Relaxed structures from a DFT study of interstitial H near the interface of amorphous HfO2 on amorphous SiO2

They can include metastable forms and reference structures, such as a clean host or a free molecule. Learned potentials proposed many of the starting structures, and made any amorphous part.

A periodic cell (HHf40O150Si35, charge +1), relaxed in r2SCAN:
226
Lattice="11 0 0 0 11 0 0 0 24.3671" pbc="T T T"
O 7.033 3.709 0.096
Si 7.984 2.388 0.194
Hf 8.048 7.373 0.15
Hf 3.306 10.779 0.213
O 0.805 8.697 0.545
O 1.187 3.274 0.582
Hf 4.358 7.656 0.84
O 7.014 1.278 0.95
O 9.299 2.812 1.094
Hf 10.588 4.632 1.131
O 6.263 8.044 1.225
O 1.601 0.244 1.263
Hf 10.782 10.341 1.321
O 9.058 8.732 1.4
O 8.742 5.856 1.52
Hf 7.245 10.095 1.484
O 3.441 9.309 1.848
O 3.963 0.932 1.885
O 9.014 0.142 1.978
Hf 2.171 2.059 2.061
O 0.688 5.844 2.273
O 3.484 6.761 2.434
O 4.261 3.482 2.543
Hf 5.65 1.995 2.709
O 0.17 1.441 2.939
O 5.821 10.796 2.936
O 7.387 3.034 3.014
O 0.208 9.134 2.991
Hf 9.223 1.87 3.104
O 9.859 4.113 3.236
Hf 7.952 4.983 3.244
Hf 1.627 7.64 3.187
O 7.535 9.118 3.297
Hf 9.342 8.286 3.417
O 1.616 3.425 3.471
Hf 3.73 10.457 3.494
Hf 4.112 5.24 3.611
O 6.059 5.604 3.63
O 2.519 0.973 3.935
Hf 0.413 4.984 4.316
O 8.156 0.572 4.36
O 8.404 6.669 4.38
O 10.95 7.098 4.388
O 2.778 8.734 4.44
O 5.334 1.711 4.644
H 3.019 3.389 4.566
O 2.231 5.973 4.558
Hf 6.663 10.073 4.845
Hf 1.06 1.905 5.004
O 3.719 3.772 5.149
O 9.973 2.275 5.178
O 4.675 10.18 5.233
O 9.277 9.091 5.309
O 6.102 8.132 5.431
O 7.667 4.423 5.471
O 4.518 6.108 5.607
O 0.274 0.103 5.702
O 1.252 3.844 5.823
Hf 6.582 6.201 5.764
O 10.199 5.283 6.019
Hf 9.187 0.3 6.077
Hf 4.111 8.359 6.127
Hf 9.84 7.281 6.205
Hf 4.456 2.099 6.393
O 2.414 1.614 6.614
Hf 9.118 3.587 6.599
Hf 2.704 5.145 6.588
O 7.288 10.618 6.696
O 8.078 6.817 7.094
O 0.465 8.009 7.128
O 8.379 1.806 7.162
O 2.778 9.71 7.35
Hf 0.814 10.041 7.275
O 3.098 7.023 7.371
O 4.903 0.511 7.531
O 5.921 2.856 7.566
O 3.47 3.674 7.839
O 9.788 10.301 7.782
O 5.077 8.704 7.893
O 10.989 3.035 7.991
O 1.271 5.472 8.037
O 5.878 5.768 8.053
Hf 6.792 0.953 8.245
Hf 1.816 2.222 8.501
O 8.798 4.232 8.496
O 0.878 0.462 8.709
Hf 1.683 7.388 8.799
Hf 7.823 6.036 8.976
Hf 4.028 10.301 8.962
Hf 5.131 4.001 9.216
Hf 10.824 4.606 9.249
O 9.822 6.476 9.262
Hf 4.936 7.349 9.358
O 3.346 1.261 9.465
O 0.446 8.927 9.561
O 6.1 10.421 9.595
O 8.439 1.115 9.657
O 3.2 8.448 9.655
O 6.958 7.591 9.829
Hf 10.079 10.804 9.752
O 3.805 5.759 9.867
O 5.983 2.193 10.019
O 6.867 4.628 10.193
O 1.395 3.51 10.254
O 1.094 6.255 10.504
Hf 7.975 2.913 10.584
O 9.073 9.257 10.662
O 9.847 3.693 10.897
Hf 10.431 7.673 10.901
O 4.002 3.623 10.97
Hf 7.067 9.347 11.023
O 10.835 0.893 11.16
O 3.881 10.558 11.241
O 5.128 8.312 11.289
Hf 4.189 1.651 11.371
Hf 2.605 5.047 11.444
Hf 0.281 2.607 11.908
O 8.996 6.635 11.901
Si 4.185 9.289 12.202
O 7.368 10.902 12.157
O 2.38 1.884 12.325
O 7.837 2.452 12.445
O 0.37 7.94 12.574
O 5.424 1.548 12.877
Si 6.992 1.191 13.047
O 1.061 4.351 12.955
O 3.515 5.9 12.968
O 7.282 8.211 12.983
O 2.945 8.676 13.029
Si 8.417 7.054 13.33
O 5.238 9.742 13.384
Si 1.875 1.432 13.842
O 0.345 1.91 13.782
O 2.025 10.862 13.992
Si 0.08 7.638 14.127
O 9.675 4.175 14.238
O 7.726 5.862 14.163
Si 6.176 8.672 14.151
O 9.474 7.806 14.309
Si 0.27 4.586 14.412
Si 4.337 6.039 14.352
O 5.37 7.31 14.395
Si 2.334 9.353 14.389
O 7.412 0.924 14.58
O 5.083 4.612 14.582
O 0.466 6.167 14.625
O 2.821 2.192 14.883
O 0.989 8.676 14.952
Si 8.427 4.756 15.132
O 7.048 9.39 15.306
O 3.429 9.309 15.574
O 7.24 3.807 15.731
O 3.472 6.294 15.717
O 0.728 3.908 15.801
Si 7.65 10.867 15.757
Si 5.622 3.92 15.956
O 4.959 2.47 16.276
O 9.199 10.937 16.253
Si 3.407 2.023 16.381
O 9.164 5.437 16.396
O 0.301 1.469 16.845
O 3.096 0.532 16.888
O 6.812 0.297 17.06
Si 0.9 2.978 17.11
Si 3.362 9.962 17.054
O 5.089 4.852 17.193
Si 4.206 6.227 17.174
O 2.504 2.946 17.365
O 5.309 7.389 17.419
Si 10.003 0.69 17.453
O 4.751 9.862 17.79
Si 8.938 5.742 17.96
O 2.347 9.104 17.971
O 7.614 6.579 18.15
O 9.148 1.841 18.246
Si 6.168 10.401 18.218
O 3.096 6.506 18.322
O 0.16 3.509 18.46
O 10.193 6.589 18.499
Si 6.443 7.55 18.564
O 7.024 9.065 18.553
O 10.372 10.603 18.6
O 8.713 4.376 18.786
Si 2.596 7.895 19.034
Si 9.692 3.138 19.068
O 5.983 0.303 19.521
O 1.22 7.602 19.762
Si 10.672 7.249 19.882
O 5.909 7.133 20.043
Si 9.893 10.226 20.104
O 3.646 8.389 20.186
O 9.876 8.619 20.241
O 8.423 10.794 20.451
Si 7.024 0.547 20.707
O 9.68 2.899 20.688
O 7.205 2.134 20.827
O 10.458 6.176 21.089
Si 4.73 7.565 21.067
O 10.916 10.92 21.16
Si 8.368 2.89 21.646
O 3.948 6.287 21.684
O 7.822 4.359 22.036
O 6.334 10.998 22.055
O 5.418 8.499 22.236
Si 0.414 0.353 22.621
O 0.971 1.894 22.609
Si 10.658 6.588 22.643
O 1.028 7.517 22.599
O 5.201 4.238 22.683
O 2.588 4.134 22.792
Si 3.877 5.163 22.864
Si 6.141 9.735 23.004
O 1.716 10.307 22.956
O 8.549 2.074 23.059
Si 6.686 4.648 23.166
O 9.423 7.461 23.151
Si 1.957 2.826 23.516
Si 1.588 8.69 23.52
O 6.764 6.179 23.597
O 10.772 5.342 23.686
O 10.421 0.027 23.828
O 3.187 8.651 23.81
O 7.511 9.354 23.789
O 3.076 1.81 24.117
O 3.925 5.962 24.264
O 5.26 10.244 24.298

A periodic cell (HHf40O150Si35, charge +1), relaxed in r2SCAN:
226
Lattice="11 0 0 0 11 0 0 0 24.3671" pbc="T T T"
O 7.056 3.628 0.119
Hf 8.058 7.325 0.11
Si 8.055 2.328 0.187
Hf 3.263 10.688 0.275
O 1.192 3.24 0.53
O 0.827 8.582 0.452
O 7.107 1.17 0.912
Hf 4.37 7.556 0.911
O 9.366 2.778 1.075
Hf 10.642 4.639 1.102
Hf 10.805 10.186 1.176
O 1.526 0.237 1.308
O 8.749 5.711 1.308
O 6.286 8.009 1.267
O 9.081 8.659 1.398
Hf 7.333 10.039 1.494
O 3.955 0.791 1.886
O 3.355 9.196 1.924
O 9.189 0.137 1.987
Hf 2.264 2.121 2.048
O 4.277 3.237 2.328
O 0.589 5.985 2.282
O 3.465 6.654 2.466
Hf 5.724 1.851 2.62
O 7.449 2.901 2.928
O 0.276 9.105 2.943
O 5.845 10.728 2.886
Hf 7.871 4.88 2.993
O 0.351 1.793 3.069
Hf 9.337 1.88 3.101
O 1.94 3.845 3.171
O 9.854 4.146 3.206
Hf 1.738 7.663 3.216
O 7.678 9.218 3.335
Hf 3.814 4.841 3.472
O 5.923 5.418 3.475
Hf 9.438 8.291 3.458
Hf 3.7 10.448 3.541
O 2.609 1.082 3.966
O 8.342 6.626 4.018
Hf 0.405 5.065 4.264
O 8.254 0.584 4.361
O 10.978 7.132 4.512
O 2.778 8.781 4.522
O 5.447 1.668 4.582
O 2.277 6.036 4.62
Hf 6.681 10.177 4.819
Hf 1.118 1.932 5.06
O 9.998 2.289 5.207
O 4.688 10.244 5.244
O 3.932 3.92 5.273
O 7.646 4.419 5.279
Hf 6.641 6.307 5.3
O 6.119 8.242 5.26
O 9.331 9.001 5.399
O 0.337 0.142 5.732
O 1.29 3.874 5.678
O 10.176 5.287 5.992
O 4.74 6.232 5.98
Hf 9.238 0.345 6.109
Hf 4.174 8.402 6.193
Hf 4.49 2.203 6.262
Hf 9.902 7.279 6.351
Hf 9.017 3.641 6.475
O 2.489 1.685 6.643
Hf 2.742 5.192 6.555
O 7.336 10.626 6.692
O 7.932 6.7 6.949
O 8.381 1.837 7.15
O 0.503 8.043 7.231
O 2.867 9.813 7.298
Hf 0.901 10.052 7.291
H 5.221 5.936 7.382
O 3.022 7.09 7.37
O 4.935 0.589 7.511
O 5.946 2.88 7.557
O 9.862 10.356 7.804
O 3.444 3.755 7.929
O 5.103 8.68 7.949
O 0.045 3.016 7.978
O 1.241 5.486 8.005
Hf 6.816 0.949 8.214
O 5.597 5.765 8.316
O 8.796 4.277 8.394
Hf 1.851 2.275 8.525
O 1.012 0.432 8.759
Hf 7.761 6.055 8.889
Hf 1.727 7.344 8.922
Hf 4.042 10.44 8.942
O 9.718 6.562 9.107
Hf 5.12 3.832 9.224
Hf 10.785 4.623 9.172
O 3.435 1.397 9.517
Hf 4.828 7.469 9.523
O 3.163 8.666 9.648
O 0.436 8.902 9.646
O 6.098 10.431 9.572
O 8.459 1.099 9.654
Hf 10.147 10.789 9.771
O 6.904 7.575 9.859
O 3.385 6.113 9.976
O 5.995 2.159 10.066
O 6.876 4.586 10.097
O 1.363 3.534 10.275
O 0.853 6.171 10.505
Hf 7.981 2.883 10.575
O 9.052 9.295 10.667
O 9.808 3.737 10.848
Hf 10.343 7.64 10.885
O 3.988 3.753 10.974
Hf 7.063 9.38 11.007
O 10.833 0.942 11.164
O 3.903 10.687 11.317
O 5.09 8.416 11.371
Hf 4.143 1.748 11.469
Hf 2.492 5.096 11.487
Hf 0.219 2.672 11.903
O 8.88 6.643 11.87
O 7.258 10.922 12.17
Si 4.157 9.412 12.278
O 2.332 1.969 12.371
O 7.871 2.44 12.447
O 0.32 7.871 12.55
O 5.42 1.67 12.937
O 0.988 4.402 12.976
O 3.434 5.945 13.011
O 7.213 8.248 12.991
O 2.879 8.771 13.022
Si 6.972 1.227 13.071
Si 8.33 7.066 13.309
O 5.174 9.812 13.503
O 0.271 1.98 13.79
Si 1.793 1.491 13.872
O 1.92 10.919 14.005
O 7.648 5.872 14.148
Si 0.013 7.635 14.11
O 9.617 4.204 14.232
Si 6.134 8.707 14.187
O 9.407 7.804 14.273
Si 0.206 4.613 14.438
Si 4.279 6.075 14.379
O 5.318 7.346 14.42
Si 2.238 9.408 14.388
O 7.397 0.933 14.595
O 5.024 4.641 14.592
O 0.407 6.19 14.677
O 2.763 2.212 14.917
O 0.889 8.716 14.915
Si 8.362 4.774 15.117
O 7.045 9.398 15.331
O 3.316 9.342 15.582
O 7.188 3.81 15.71
O 0.672 3.924 15.818
O 3.434 6.319 15.757
Si 7.666 10.873 15.764
Si 5.575 3.93 15.951
O 9.231 10.947 16.202
O 4.927 2.473 16.27
Si 3.374 2.04 16.404
O 9.095 5.455 16.38
O 0.313 1.476 16.848
O 3.067 0.558 16.939
O 6.891 0.302 17.105
Si 0.883 2.996 17.12
Si 3.347 9.986 17.062
O 5.059 4.85 17.203
Si 4.181 6.228 17.203
Si 10.012 0.682 17.429
O 2.486 2.987 17.377
O 5.29 7.383 17.45
O 4.793 9.885 17.677
Si 8.912 5.725 17.953
O 2.385 9.127 18.03
O 9.155 1.823 18.234
O 7.602 6.571 18.188
Si 6.181 10.396 18.217
O 3.082 6.502 18.36
O 0.146 3.515 18.471
O 10.19 6.553 18.466
Si 6.426 7.535 18.593
O 7.004 9.049 18.586
O 10.355 10.565 18.553
O 8.689 4.351 18.764
Si 9.679 3.124 19.059
Si 2.591 7.894 19.069
O 5.971 0.273 19.536
O 1.186 7.619 19.743
Si 10.648 7.226 19.85
O 5.892 7.097 20.063
Si 9.893 10.191 20.062
O 3.628 8.354 20.246
O 9.827 8.584 20.199
O 8.445 10.798 20.443
Si 7.027 0.518 20.714
O 9.679 2.881 20.676
O 7.203 2.107 20.841
O 10.442 6.145 21.05
Si 4.729 7.524 21.104
O 10.982 10.847 21.079
Si 8.38 2.856 21.646
O 3.969 6.237 21.729
O 7.843 4.32 22.067
O 6.358 10.96 22.066
O 5.436 8.463 22.249
Si 0.468 0.268 22.547
O 1.072 7.454 22.508
O 1.025 1.807 22.563
Si 10.688 6.544 22.601
O 5.223 4.165 22.704
O 2.626 4.054 22.776
Si 3.9 5.092 22.889
O 1.768 10.223 22.924
O 8.596 2.031 23.047
Si 6.125 9.711 23.026
O 9.455 7.415 23.134
Si 6.7 4.585 23.195
Si 1.973 2.752 23.498
Si 1.652 8.594 23.454
O 10.851 5.31 23.643
O 6.743 6.123 23.614
O 10.434 10.924 23.713
O 3.224 8.546 23.845
O 7.504 9.319 23.805
O 3.067 1.74 24.159
O 3.945 5.867 24.306
O 5.219 10.219 24.292

A periodic cell (HHf40O150Si35, charge +1), relaxed in r2SCAN:
226
Lattice="11 0 0 0 11 0 0 0 24.3671" pbc="T T T"
O 7.053 3.623 0.122
Hf 8.058 7.322 0.116
Si 8.053 2.324 0.187
Hf 3.257 10.687 0.272
O 0.821 8.582 0.448
O 1.184 3.237 0.526
O 7.107 1.164 0.912
Hf 4.37 7.559 0.91
O 9.363 2.776 1.077
Hf 10.638 4.64 1.1
Hf 10.801 10.186 1.168
O 1.52 0.238 1.301
O 8.745 5.701 1.304
O 6.286 8.008 1.275
O 9.081 8.657 1.405
Hf 7.333 10.033 1.502
O 3.95 0.788 1.882
O 3.346 9.195 1.926
O 9.19 0.133 1.992
Hf 2.256 2.119 2.043
O 4.274 3.233 2.309
O 0.583 5.996 2.279
O 3.466 6.656 2.463
Hf 5.718 1.849 2.618
O 7.446 2.895 2.925
O 0.283 9.117 2.942
O 5.842 10.728 2.893
Hf 7.86 4.867 2.987
O 0.348 1.797 3.068
Hf 9.335 1.876 3.106
O 1.935 3.856 3.151
O 9.85 4.15 3.207
Hf 1.747 7.673 3.214
O 7.681 9.219 3.346
Hf 3.802 4.83 3.452
O 5.919 5.423 3.507
Hf 9.453 8.307 3.47
Hf 3.699 10.455 3.541
O 2.599 1.082 3.958
O 8.347 6.633 3.997
Hf 0.401 5.08 4.252
O 8.248 0.582 4.365
O 10.989 7.146 4.516
O 2.779 8.794 4.522
O 5.432 1.693 4.577
O 2.297 6.043 4.622
Hf 6.676 10.177 4.825
Hf 1.112 1.922 5.065
O 9.998 2.278 5.206
O 6.068 8.236 5.234
O 3.92 3.942 5.266
O 7.678 4.426 5.264
Hf 6.724 6.334 5.297
O 4.681 10.275 5.253
O 9.327 8.996 5.413
O 0.334 0.137 5.743
O 1.275 3.877 5.661
O 10.184 5.303 5.984
Hf 9.231 0.343 6.12
O 4.813 6.195 6.101
Hf 4.15 8.455 6.213
Hf 4.49 2.229 6.271
Hf 9.921 7.286 6.382
Hf 9.04 3.644 6.481
O 2.485 1.703 6.641
Hf 2.699 5.18 6.564
O 7.325 10.634 6.694
O 7.942 6.717 6.945
H 5.1 6.024 7.088
O 8.384 1.844 7.154
O 0.522 8.059 7.235
O 3 7.101 7.329
O 2.872 9.844 7.296
Hf 0.898 10.065 7.317
O 4.935 0.618 7.521
O 5.955 2.914 7.551
O 9.854 10.356 7.812
O 3.447 3.763 7.926
O 5.112 8.699 7.943
O 0.04 3.036 7.966
O 1.234 5.491 8.004
Hf 6.813 0.979 8.224
O 8.8 4.303 8.376
O 5.62 5.792 8.403
Hf 1.848 2.292 8.532
O 0.99 0.459 8.768
Hf 7.724 6.048 8.908
Hf 1.745 7.354 8.932
Hf 4.056 10.453 8.962
O 9.716 6.58 9.085
Hf 5.149 3.902 9.207
Hf 10.769 4.64 9.176
O 3.412 1.39 9.519
Hf 4.862 7.465 9.505
O 3.176 8.678 9.627
O 0.446 8.913 9.642
O 6.106 10.451 9.573
O 8.459 1.1 9.66
Hf 10.14 10.807 9.783
O 6.935 7.612 9.865
O 3.362 6.153 9.977
O 5.998 2.179 10.057
O 6.934 4.573 10.151
O 1.365 3.544 10.269
O 0.841 6.172 10.495
Hf 7.983 2.87 10.621
O 9.059 9.312 10.684
O 9.811 3.732 10.847
O 3.998 3.784 10.95
Hf 10.336 7.647 10.867
Hf 7.068 9.401 11.015
O 10.824 0.95 11.185
O 3.926 10.703 11.315
Hf 4.16 1.777 11.447
O 5.102 8.427 11.363
Hf 2.494 5.113 11.481
Hf 0.235 2.684 11.904
O 8.879 6.647 11.859
O 7.26 10.943 12.184
Si 4.17 9.422 12.271
O 2.349 1.994 12.363
O 7.866 2.454 12.496
O 0.327 7.857 12.532
O 5.411 1.684 12.939
O 0.992 4.418 12.975
O 3.442 5.95 13.009
O 7.217 8.255 12.992
O 2.886 8.782 13.006
Si 6.958 1.236 13.097
Si 8.334 7.07 13.3
O 5.181 9.814 13.504
O 0.293 1.994 13.791
Si 1.817 1.508 13.865
O 1.946 10.935 13.989
O 7.654 5.877 14.142
Si 0.021 7.64 14.094
O 9.627 4.213 14.233
Si 6.139 8.709 14.19
O 9.415 7.808 14.259
Si 0.215 4.625 14.44
Si 4.285 6.077 14.379
O 5.324 7.348 14.426
Si 2.244 9.42 14.37
O 7.366 0.935 14.623
O 5.028 4.643 14.594
O 0.415 6.203 14.681
O 2.781 2.226 14.915
O 0.888 8.736 14.887
Si 8.368 4.782 15.114
O 7.048 9.397 15.339
O 3.314 9.342 15.571
O 7.195 3.818 15.712
O 0.682 3.934 15.819
O 3.436 6.319 15.756
Si 7.67 10.869 15.777
Si 5.581 3.933 15.953
O 9.242 10.957 16.189
O 4.939 2.474 16.277
Si 3.384 2.043 16.405
O 9.1 5.465 16.377
O 0.32 1.482 16.847
O 3.069 0.56 16.932
Si 3.353 9.987 17.049
O 6.923 0.289 17.138
Si 0.891 3.002 17.12
O 5.059 4.851 17.204
Si 4.175 6.224 17.205
Si 10.016 0.689 17.422
O 2.494 2.988 17.378
O 5.277 7.382 17.468
O 4.807 9.891 17.649
Si 8.914 5.732 17.949
O 2.399 9.128 18.025
O 9.161 1.83 18.228
O 7.597 6.569 18.181
Si 6.182 10.387 18.23
O 3.068 6.494 18.357
O 0.154 3.519 18.473
O 10.187 6.565 18.464
O 10.351 10.568 18.546
Si 6.42 7.522 18.606
O 6.99 9.037 18.617
O 8.696 4.357 18.762
Si 9.684 3.129 19.056
Si 2.593 7.893 19.064
O 5.954 0.265 19.548
O 1.185 7.634 19.741
Si 10.648 7.235 19.848
O 5.893 7.071 20.075
Si 9.887 10.197 20.056
O 3.636 8.347 20.239
O 9.824 8.591 20.199
O 8.439 10.804 20.436
Si 7.02 0.517 20.717
O 9.674 2.883 20.673
O 7.196 2.108 20.843
O 10.44 6.15 21.046
Si 4.73 7.517 21.107
O 10.976 10.853 21.073
Si 8.376 2.856 21.644
O 3.96 6.239 21.737
O 7.839 4.32 22.069
O 6.361 10.96 22.075
O 5.436 8.462 22.249
Si 0.463 0.27 22.541
O 1.069 7.452 22.507
O 1.022 1.807 22.557
Si 10.684 6.544 22.598
O 5.22 4.166 22.708
O 2.623 4.054 22.779
Si 3.897 5.092 22.894
O 1.762 10.222 22.919
O 8.594 2.032 23.046
Si 6.125 9.708 23.03
O 9.452 7.412 23.136
Si 6.698 4.584 23.198
Si 1.969 2.751 23.495
Si 1.647 8.593 23.45
O 10.848 5.308 23.64
O 6.74 6.121 23.621
O 10.429 10.926 23.707
O 3.219 8.546 23.844
O 7.502 9.316 23.811
O 3.062 1.737 24.156
O 3.944 5.867 24.312
O 5.214 10.209 24.296

A periodic cell (HHf40O150Si35, charge +2, net moment 1 μB), relaxed in r2SCAN:
226
Lattice="11 0 0 0 11 0 0 0 24.3671" pbc="T T T"
O 7.02 3.701 0.099
Hf 8.027 7.377 0.125
Si 7.976 2.383 0.185
Hf 3.282 10.773 0.217
O 0.797 8.677 0.536
O 1.178 3.279 0.627
Hf 4.34 7.644 0.846
O 7.013 1.27 0.953
O 9.29 2.812 1.091
Hf 10.556 4.635 1.112
O 6.242 8.047 1.229
O 1.57 0.252 1.275
Hf 10.764 10.31 1.289
O 9.043 8.724 1.396
O 8.729 5.847 1.499
Hf 7.234 10.094 1.476
O 3.936 0.919 1.903
O 3.405 9.293 1.86
O 9.02 0.135 1.983
Hf 2.158 2.052 2.091
O 0.664 5.823 2.304
O 3.452 6.747 2.45
O 4.205 3.463 2.554
Hf 5.631 1.992 2.696
O 5.809 10.803 2.937
O 0.172 1.478 2.974
O 7.371 3.026 3.007
O 0.198 9.128 2.986
Hf 9.209 1.865 3.1
O 9.834 4.108 3.239
Hf 7.922 4.98 3.207
Hf 1.62 7.653 3.201
O 7.525 9.128 3.296
Hf 9.323 8.287 3.412
Hf 3.725 10.442 3.494
O 1.63 3.415 3.621
Hf 4.087 5.228 3.613
O 6.031 5.594 3.613
O 2.491 0.931 3.941
Hf 0.363 5.004 4.302
O 8.152 0.573 4.369
O 8.384 6.66 4.35
O 10.94 7.108 4.397
O 2.778 8.72 4.461
O 5.326 1.731 4.636
H 2.951 3.416 4.594
O 2.205 5.945 4.607
Hf 6.658 10.089 4.841
Hf 1.028 1.811 5.024
O 9.964 2.261 5.185
O 3.675 3.78 5.18
O 4.667 10.201 5.245
O 9.254 9.079 5.318
O 7.637 4.424 5.447
O 6.099 8.15 5.433
O 4.516 6.126 5.603
O 0.257 0.047 5.722
Hf 6.588 6.215 5.743
O 1.216 3.809 5.891
O 10.192 5.279 5.999
Hf 9.171 0.284 6.098
Hf 4.126 8.391 6.143
Hf 9.852 7.298 6.212
Hf 4.465 2.107 6.389
O 2.425 1.606 6.611
Hf 9.076 3.589 6.567
Hf 2.767 5.206 6.612
O 7.272 10.634 6.699
O 8.084 6.808 7.075
O 0.484 8.015 7.126
O 8.396 1.806 7.186
Hf 0.798 10.043 7.342
O 3.174 7.035 7.429
O 2.765 9.714 7.394
O 4.901 0.529 7.547
O 5.932 2.867 7.567
O 0.074 3.141 7.782
O 3.48 3.687 7.846
O 9.764 10.286 7.807
O 5.095 8.736 7.905
O 1.286 5.517 7.993
O 5.888 5.774 8.05
Hf 6.789 0.967 8.261
Hf 1.871 2.228 8.511
O 8.847 4.246 8.471
O 0.807 0.548 8.71
Hf 1.704 7.416 8.811
Hf 7.83 6.046 8.967
Hf 4.057 10.301 8.987
Hf 5.141 4.01 9.227
Hf 10.839 4.654 9.215
O 9.84 6.502 9.23
Hf 4.947 7.352 9.352
O 3.346 1.259 9.473
O 0.467 8.958 9.546
O 6.121 10.44 9.607
O 8.442 1.144 9.67
O 3.217 8.456 9.68
O 6.975 7.605 9.811
Hf 10.049 10.834 9.78
O 3.824 5.761 9.878
O 5.984 2.208 10.029
O 1.379 3.502 10.196
O 6.889 4.637 10.182
O 1.091 6.243 10.469
Hf 7.98 2.927 10.61
O 9.08 9.263 10.672
O 9.866 3.698 10.848
Hf 10.432 7.686 10.894
O 3.993 3.622 10.971
Hf 7.072 9.348 11.045
O 10.822 0.884 11.201
O 3.906 10.566 11.244
O 5.144 8.313 11.28
Hf 4.2 1.655 11.396
Hf 2.618 5.056 11.46
Hf 0.288 2.615 11.901
O 8.997 6.636 11.863
Si 4.201 9.287 12.202
O 7.393 10.919 12.152
O 2.377 1.891 12.316
O 7.853 2.466 12.466
O 0.394 7.902 12.554
O 5.443 1.556 12.885
O 1.075 4.36 12.934
O 3.53 5.91 12.966
O 7.295 8.206 12.977
O 2.954 8.683 13.016
Si 7.012 1.195 13.062
Si 8.425 7.038 13.307
O 5.267 9.738 13.371
Si 1.873 1.436 13.84
O 0.35 1.94 13.778
O 2 10.862 13.961
O 7.732 5.842 14.126
Si 0.097 7.619 14.114
O 9.69 4.179 14.223
Si 6.196 8.668 14.156
O 9.49 7.78 14.279
Si 0.286 4.578 14.41
Si 4.351 6.04 14.359
O 5.386 7.31 14.396
Si 2.332 9.361 14.374
O 7.425 0.918 14.59
O 5.09 4.608 14.574
O 0.495 6.157 14.623
O 2.836 2.177 14.874
O 0.99 8.674 14.931
Si 8.435 4.753 15.117
O 7.073 9.385 15.304
O 3.43 9.325 15.551
O 7.25 3.802 15.714
O 3.483 6.295 15.718
O 0.739 3.899 15.797
Si 7.681 10.859 15.765
Si 5.632 3.911 15.948
O 9.234 10.933 16.237
O 4.975 2.457 16.26
Si 3.422 2.016 16.377
O 9.159 5.453 16.377
O 0.326 1.463 16.845
O 3.101 0.53 16.893
Si 3.375 9.959 17.04
O 6.862 0.281 17.08
Si 0.919 2.975 17.112
O 5.095 4.839 17.184
Si 4.208 6.211 17.18
Si 10.027 0.684 17.448
O 2.525 2.95 17.354
O 5.305 7.374 17.441
O 4.781 9.856 17.741
Si 8.941 5.74 17.947
O 2.37 9.09 17.956
O 9.17 1.833 18.24
O 7.611 6.562 18.16
Si 6.184 10.385 18.219
O 3.09 6.484 18.321
O 0.18 3.503 18.462
O 10.193 6.595 18.484
Si 6.443 7.531 18.584
O 7.023 9.045 18.577
O 10.381 10.593 18.596
O 8.73 4.368 18.763
Si 2.6 7.883 19.024
Si 9.707 3.133 19.06
O 5.975 0.286 19.521
O 1.219 7.607 19.751
Si 10.671 7.252 19.868
O 5.911 7.111 20.065
Si 9.894 10.225 20.098
O 3.65 8.375 20.178
O 9.878 8.619 20.245
O 8.425 10.796 20.45
Si 7.021 0.542 20.701
O 9.678 2.902 20.683
O 7.2 2.131 20.82
O 10.454 6.174 21.074
Si 4.724 7.555 21.072
O 10.921 10.927 21.152
Si 8.363 2.888 21.635
O 3.934 6.288 21.706
O 7.811 4.354 22.037
O 6.332 0.002 22.056
O 5.403 8.499 22.243
Si 0.403 0.354 22.617
O 0.953 1.897 22.645
Si 10.653 6.583 22.625
O 1.023 7.513 22.586
O 5.184 4.228 22.69
O 2.57 4.134 22.822
Si 3.864 5.157 22.876
Si 6.119 9.742 23.001
O 1.709 10.308 22.967
O 8.545 2.073 23.054
O 9.418 7.449 23.148
Si 6.671 4.637 23.163
Si 1.942 2.828 23.547
Si 1.583 8.681 23.509
O 6.746 6.169 23.599
O 10.774 5.339 23.678
O 10.4 0.007 23.812
O 3.179 8.645 23.816
O 7.489 9.355 23.793
O 3.058 1.812 24.154
O 3.918 5.948 24.284
O 5.239 10.258 24.298
